Relaxed structures from a DFT study of an O vacancy holding one H in amorphous In-Ga-Zn oxide (In:Ga:Zn = 3:1:1)

They can include metastable forms and reference structures, such as a clean host or a free molecule. Learned potentials proposed many of the starting structures, and made any amorphous part.

A periodic cell (Ga14HIn42O97Zn14, charge +1), relaxed in HSE06:
168
Lattice="12.9117 0 0 0 12.9117 0 0 0 12.9117" pbc="T T T"
O 7.914 2.831 0.016
O 10.678 3.102 0.11
O 0.654 3.403 0.089
O 2.439 5.479 0.101
O 12.295 5.954 0.229
O 10.093 7.929 0.261
O 2.147 8.287 0.494
In 12.122 1.693 0.629
O 8.034 12.444 0.743
O 10.903 12.743 0.66
O 9.001 5.615 0.808
O 4.879 8.787 0.867
In 6.103 11.294 0.862
Zn 8.567 9.018 1.022
O 0.818 0.476 1.164
In 3.712 6.912 1.163
O 12.072 9.545 1.199
O 3.838 11.484 1.169
In 7.054 1.495 1.421
In 12.757 11.557 1.417
In 3.94 0.771 1.465
In 0.878 5.199 1.495
Ga 7.154 6.011 1.507
In 9.284 3.697 1.669
In 10.902 6.466 1.669
O 3.034 2.768 1.751
O 5.326 5.765 1.837
Zn 0.839 8.616 1.891
O 5.789 0.097 2.252
In 9.538 12.447 2.336
O 7.399 7.703 2.426
O 9.298 10.239 2.357
O 8.983 1.7 2.503
O 5.848 2.893 2.534
O 10.93 4.574 2.552
O 0.183 6.956 2.682
O 1.098 10.42 2.841
In 4.165 4.174 2.91
O 7.832 4.771 2.856
O 2.844 5.879 2.882
In 5.56 8.745 2.9
O 6.448 10.575 2.941
Zn 2.978 11.097 2.923
Zn 11.014 9.673 2.993
O 12.281 1.838 3.122
In 1.53 2.068 3.156
O 11.426 11.765 3.152
O 2.891 0.239 3.256
O 0.83 4.155 3.348
O 10.171 7.454 3.348
O 3.601 9.244 3.34
Ga 6.713 3.792 3.941
Zn 8.124 10.309 3.92
Zn 6.252 12.352 3.983
In 11.811 3.743 4.185
In 1.34 6.09 4.342
In 8.326 7.281 4.282
O 8.315 12.255 4.282
Zn 9.182 2.088 4.397
O 3.194 2.85 4.504
In 12.18 0.159 4.561
O 11.846 9.054 4.642
O 5.238 4.58 4.777
Ga 11.298 7.343 4.821
O 7.323 2.34 4.917
In 0.712 10.006 4.879
O 5.604 8.225 5.031
O 1.111 1 5.134
O 12.228 5.828 5.153
In 3.351 0.831 5.275
O 9.972 3.641 5.306
O 7.585 5.797 5.41
In 3.637 8.81 5.361
O 8.205 9.1 5.409
O 5.049 12.599 5.415
O 10.46 0.956 5.455
O 1.687 7.901 5.47
O 2.543 10.623 5.598
Zn 5.722 6.332 5.725
O 12.691 11.555 5.944
O 12.473 3.179 6.218
In 3.548 4.022 6.247
O 10.029 7.258 6.184
In 9.18 12.453 6.216
O 1.641 5.159 6.423
O 3.955 6.174 6.601
Ga 0.838 2.001 6.673
Ga 7.026 2.138 6.685
In 9.035 5.062 6.652
Zn 6.562 9.053 6.83
Ga 9.555 8.945 6.884
O 10.05 10.772 6.878
Zn 10.607 2.471 6.97
O 2.638 2.104 7.052
In 12.567 5.185 7.129
O 7.601 0.378 7.25
O 5.344 1.742 7.287
In 2.19 7.066 7.415
Ga 2.518 10.624 7.458
In 5.439 12.459 7.467
O 7.946 3.421 7.555
O 3.385 8.961 7.598
O 6.032 7.253 7.656
O 3.295 12.251 7.747
O 10.786 4.386 7.825
In 11.968 10.928 7.777
O 5.892 10.51 7.925
O 4.528 4.154 8.132
O 8.254 9.028 8.185
O 10.076 1.103 8.317
O 0.339 1.298 8.319
O 0.973 10.191 8.346
Ga 4.789 5.982 8.424
O 11.013 8.989 8.483
O 8.73 5.776 8.626
In 2.266 0.769 8.856
Ga 5.04 2.581 8.919
In 7.393 7.35 9.208
In 8.086 0.691 9.348
Zn 7.41 4.268 9.287
O 3.228 6.743 9.259
In 12.174 7.402 9.403
Ga 10.151 4.747 9.524
Zn 4.034 8.625 9.502
O 5.969 12.791 9.585
O 11.981 11.78 9.651
In 11.64 1.028 9.762
O 6.103 5.676 9.797
In 9.542 9.741 9.847
O 3.744 1.771 9.888
O 6.672 2.493 9.889
H 1.427 5.426 9.905
In 6.354 10.745 10.029
O 8.359 11.509 10.189
O 11.17 3.259 10.358
O 5.844 8.732 10.352
In 0.796 10.576 10.449
O 2.173 12.37 10.486
O 0.858 5.801 10.588
O 10.962 6.065 10.572
O 8.674 8.026 10.665
O 8.806 4.367 10.846
O 2.601 9.227 10.79
O 9.382 1.074 11.008
O 12.599 8.712 11.05
In 4.417 0.209 11.158
O 12.751 1.045 11.542
In 2.225 7.177 11.5
Zn 5.357 5.562 11.605
Ga 9.416 2.804 11.689
In 12.222 4.477 11.719
O 10.343 10.356 11.695
O 4.983 11.158 11.707
Zn 6.203 2.706 11.837
In 9.077 6.441 11.846
O 4.658 3.834 11.896
O 4.302 7.132 11.935
Ga 1.356 0.142 12.139
In 9.424 12.157 12.103
Ga 5.964 8.306 12.255
O 2.913 1.136 12.477
Ga 11.397 9.053 12.453
O 1.123 11.163 12.529
In 2.801 3.332 12.632
O 6.906 6.662 12.559
O 5.577 1.057 12.731
In 3.187 10.073 12.692
O 7.168 9.698 12.811

A periodic cell (Ga14HIn42O97Zn14, charge +1), relaxed in r2SCAN:
168
Lattice="12.9117 0 0 0 12.9117 0 0 0 12.9117" pbc="T T T"
O 7.882 2.85 0.008
O 10.651 3.053 0.076
O 0.647 3.349 0.093
O 12.308 5.917 0.135
O 10.108 7.912 0.246
O 2.167 8.292 0.433
In 12.101 1.639 0.705
O 9.022 5.598 0.748
O 10.885 12.727 0.661
O 4.933 8.909 0.837
O 7.997 12.459 0.753
In 6.087 11.264 0.867
Zn 8.585 9.03 0.963
O 0.854 0.432 1.154
In 3.718 6.997 1.16
O 12.067 9.509 1.218
O 3.81 11.455 1.229
In 7.011 1.525 1.446
In 0.922 5.178 1.398
Ga 7.184 6.08 1.45
In 12.779 11.512 1.42
In 3.882 0.716 1.454
In 10.948 6.463 1.637
O 3.061 2.77 1.691
In 9.235 3.715 1.662
Zn 0.858 8.581 1.843
O 5.351 5.892 1.881
O 5.756 0.122 2.264
O 9.288 10.218 2.328
In 9.518 12.425 2.335
O 10.959 4.531 2.444
O 7.436 7.766 2.366
O 8.967 1.716 2.478
O 5.986 3.069 2.552
O 0.161 6.924 2.61
O 2.748 5.78 2.652
O 1.115 10.348 2.819
In 4.2 4.152 2.862
O 7.893 4.967 2.893
In 5.562 8.701 2.913
O 6.427 10.56 2.94
O 12.27 1.779 3.044
Zn 10.98 9.625 3.01
Zn 2.989 10.991 3.001
O 11.417 11.701 3.127
In 1.567 2.044 3.156
O 2.886 0.182 3.266
O 0.811 4.099 3.284
O 10.164 7.39 3.334
O 3.548 8.999 3.306
Zn 8.119 10.251 3.898
Ga 6.763 4.016 4.041
Zn 6.266 12.324 3.957
In 11.78 3.687 4.099
In 8.296 7.146 4.219
O 8.306 12.224 4.248
In 1.31 6.041 4.284
Zn 9.118 2.08 4.369
In 12.169 0.118 4.514
O 3.248 2.772 4.47
O 11.771 8.998 4.676
O 5.132 4.691 4.774
Ga 11.266 7.262 4.83
O 7.282 2.442 4.905
In 0.698 9.887 4.854
O 1.126 0.921 5.093
O 12.189 5.734 5.127
O 5.631 8.226 5.055
O 9.939 3.639 5.226
In 3.361 0.756 5.304
O 10.425 0.937 5.385
O 7.5 5.657 5.393
In 3.591 8.614 5.402
O 8.219 9.018 5.353
O 2.589 10.567 5.443
O 5.111 12.574 5.395
O 1.575 7.857 5.463
Zn 5.672 6.358 5.794
O 12.699 11.502 5.861
O 12.394 2.956 6.107
In 3.507 4.015 6.212
O 1.664 5.057 6.178
O 9.972 7.166 6.176
In 9.155 12.447 6.204
Ga 0.797 1.849 6.65
In 9.06 5.053 6.633
Ga 6.988 2.168 6.662
O 3.835 6.357 6.675
Ga 9.549 8.915 6.828
Zn 6.561 9.077 6.804
O 10.039 10.754 6.828
Zn 10.52 2.405 6.92
In 12.645 4.838 7.017
O 2.555 2.16 7.079
O 7.55 0.388 7.203
O 5.299 1.781 7.262
Ga 2.557 10.723 7.302
In 5.467 12.46 7.446
O 3.293 12.402 7.508
O 7.981 3.382 7.566
In 1.992 7.062 7.572
O 6.057 7.254 7.638
O 3.352 9.054 7.567
In 11.965 10.992 7.717
O 10.767 4.285 7.76
O 5.845 10.488 7.952
O 4.534 4.225 8.079
O 8.25 9.068 8.138
O 10.028 1.012 8.248
O 0.272 1.126 8.278
O 1.044 10.646 8.315
Ga 4.768 6.047 8.443
O 11.022 8.971 8.384
H 0.816 8.298 8.489
O 8.77 5.775 8.614
O 0.384 5.945 8.593
In 2.261 0.774 8.83
Ga 5.012 2.642 8.891
In 7.441 7.38 9.19
In 8.059 0.716 9.307
Zn 7.428 4.286 9.265
O 3.287 6.842 9.366
In 12.145 7.502 9.428
Zn 4.096 8.776 9.362
Ga 10.205 4.707 9.469
O 5.949 12.802 9.57
O 11.763 11.67 9.672
In 11.573 0.963 9.761
O 6.132 5.696 9.784
In 9.624 9.838 9.783
O 3.72 1.836 9.882
O 6.649 2.522 9.871
In 6.382 10.756 10.056
O 8.367 11.545 10.153
O 11.17 3.182 10.288
O 5.872 8.734 10.32
In 0.819 10.577 10.409
O 11.055 6.002 10.536
O 2.211 12.387 10.471
O 8.813 8.049 10.583
O 2.666 9.29 10.733
O 8.842 4.36 10.812
O 9.362 1.07 10.979
In 4.411 0.236 11.133
O 12.604 8.755 11.083
In 2.435 7.217 11.357
O 12.714 1.011 11.54
Zn 5.444 5.57 11.603
Ga 9.344 2.781 11.68
O 10.287 10.345 11.736
O 4.985 11.185 11.722
Zn 6.191 2.703 11.817
In 12.068 4.306 11.803
In 9.14 6.451 11.789
O 4.696 3.874 11.924
O 4.423 7.141 12.011
Ga 1.338 0.14 12.122
In 9.381 12.155 12.106
Ga 6 8.346 12.234
O 2.898 1.136 12.449
In 2.805 3.317 12.541
O 6.979 6.706 12.513
Ga 11.388 9.077 12.464
O 1.122 11.152 12.494
O 5.559 1.079 12.728
O 2.329 5.504 12.663
O 7.229 9.742 12.715
In 3.192 10.109 12.675

A periodic cell (Ga14HIn42O97Zn14, charge +1), relaxed in HSE06:
168
Lattice="12.9117 0 0 0 12.9117 0 0 0 12.9117" pbc="T T T"
O 7.832 2.871 0.027
O 10.62 3.058 0.053
O 0.626 3.362 0.102
O 12.272 5.898 0.172
O 10.092 7.934 0.253
O 2.149 8.278 0.427
In 12.082 1.659 0.682
O 8.004 12.466 0.737
O 10.876 12.746 0.658
O 8.998 5.612 0.76
O 4.877 8.789 0.813
In 6.086 11.292 0.821
Zn 8.547 9.017 0.999
In 3.691 6.896 1.062
O 3.83 11.473 1.126
O 0.832 0.483 1.172
O 12.055 9.57 1.217
In 3.915 0.749 1.413
In 7.018 1.5 1.428
In 0.9 5.195 1.428
Ga 7.141 6.031 1.443
In 12.783 11.558 1.425
In 10.931 6.477 1.648
O 3.05 2.756 1.698
In 9.243 3.718 1.662
O 5.315 5.786 1.781
Zn 0.851 8.613 1.825
O 5.756 0.096 2.23
O 9.291 10.229 2.334
In 9.517 12.433 2.321
O 7.392 7.713 2.376
O 8.966 1.715 2.469
O 5.88 2.939 2.52
O 10.927 4.555 2.472
O 0.168 6.946 2.595
O 7.829 4.842 2.836
O 2.806 5.85 2.766
In 5.537 8.727 2.849
O 1.1 10.401 2.821
In 4.168 4.171 2.852
O 6.434 10.559 2.894
Zn 2.978 11.085 2.894
Zn 11.004 9.678 2.999
O 12.245 1.817 3.054
In 1.526 2.055 3.09
O 11.414 11.758 3.133
O 2.892 0.217 3.206
O 0.819 4.124 3.276
O 10.162 7.422 3.337
O 3.596 9.242 3.307
Ga 6.722 3.856 3.938
Zn 8.1 10.271 3.88
Zn 6.226 12.312 3.941
In 11.801 3.725 4.104
In 8.303 7.233 4.225
O 8.291 12.23 4.233
In 1.341 6.081 4.275
Zn 9.17 2.091 4.365
O 3.213 2.834 4.44
In 12.165 0.148 4.537
O 11.834 9.033 4.632
O 5.211 4.62 4.725
Ga 11.285 7.321 4.819
O 7.319 2.38 4.887
In 0.712 9.97 4.859
O 5.602 8.222 4.984
O 1.115 0.971 5.05
O 12.217 5.791 5.06
In 3.367 0.832 5.202
O 9.978 3.643 5.253
In 3.63 8.803 5.33
O 10.43 0.936 5.417
O 7.58 5.751 5.38
O 1.695 7.891 5.396
O 8.205 9.063 5.366
O 5.047 12.588 5.382
O 2.535 10.628 5.563
Zn 5.718 6.346 5.698
O 12.686 11.543 5.911
O 12.453 3.067 6.127
In 3.557 4.022 6.188
O 1.677 5.088 6.24
O 10.028 7.239 6.185
In 9.156 12.418 6.155
Ga 0.853 1.935 6.608
In 9.068 5.073 6.623
O 3.956 6.187 6.581
Ga 7.041 2.144 6.652
Ga 9.545 8.937 6.848
Zn 6.561 9.048 6.794
O 10.05 10.758 6.833
Zn 10.579 2.456 6.93
O 2.649 2.074 6.986
In 12.63 5.028 6.978
O 7.606 0.373 7.2
O 5.362 1.744 7.254
In 2.186 7.047 7.395
Ga 2.509 10.625 7.423
In 5.434 12.461 7.431
O 8.002 3.397 7.527
O 3.373 8.966 7.545
O 6.081 7.242 7.604
O 3.308 12.233 7.744
O 10.832 4.4 7.754
In 11.965 10.953 7.754
O 5.891 10.508 7.885
O 4.559 4.158 8.071
O 0.245 6.693 8.097
O 8.253 9.044 8.155
O 10.076 1.124 8.311
O 0.353 1.264 8.264
O 0.964 10.225 8.33
Ga 4.815 5.99 8.381
O 10.998 9.03 8.493
O 8.779 5.758 8.61
In 2.287 0.781 8.811
Ga 5.054 2.594 8.88
Zn 7.455 4.263 9.249
O 3.322 6.788 9.224
In 7.43 7.346 9.169
In 8.085 0.706 9.292
Zn 4.065 8.662 9.434
Ga 10.229 4.716 9.472
O 5.956 12.806 9.54
In 12.067 7.566 9.588
O 11.953 11.808 9.63
In 11.665 1.059 9.732
O 6.148 5.669 9.748
In 9.519 9.799 9.819
O 3.754 1.789 9.851
O 6.684 2.505 9.863
In 6.345 10.762 9.986
O 8.34 11.546 10.138
O 11.309 3.264 10.229
O 5.883 8.738 10.305
In 0.81 10.639 10.426
O 2.156 12.413 10.463
O 11.022 6.025 10.554
H 0.833 6.453 10.639
O 8.762 8.007 10.596
O 2.633 9.297 10.73
O 8.876 4.34 10.804
O 9.321 1.097 10.992
In 4.401 0.207 11.114
O 12.521 8.906 11.097
In 2.263 7.178 11.334
Zn 5.362 5.568 11.534
O 12.708 1.044 11.56
Ga 9.264 2.779 11.718
O 10.223 10.389 11.719
O 4.995 11.17 11.669
Zn 6.148 2.69 11.8
O 4.649 3.85 11.844
In 12.068 4.321 11.821
In 9.103 6.444 11.813
O 4.31 7.138 11.878
Ga 1.334 0.168 12.127
In 9.38 12.205 12.092
Ga 5.966 8.318 12.207
O 2.9 1.15 12.432
O 6.92 6.676 12.5
Ga 11.328 9.155 12.491
O 1.121 11.195 12.52
In 2.796 3.327 12.582
O 5.559 1.049 12.704
In 3.182 10.062 12.65
O 7.17 9.706 12.768
O 2.423 5.44 12.896
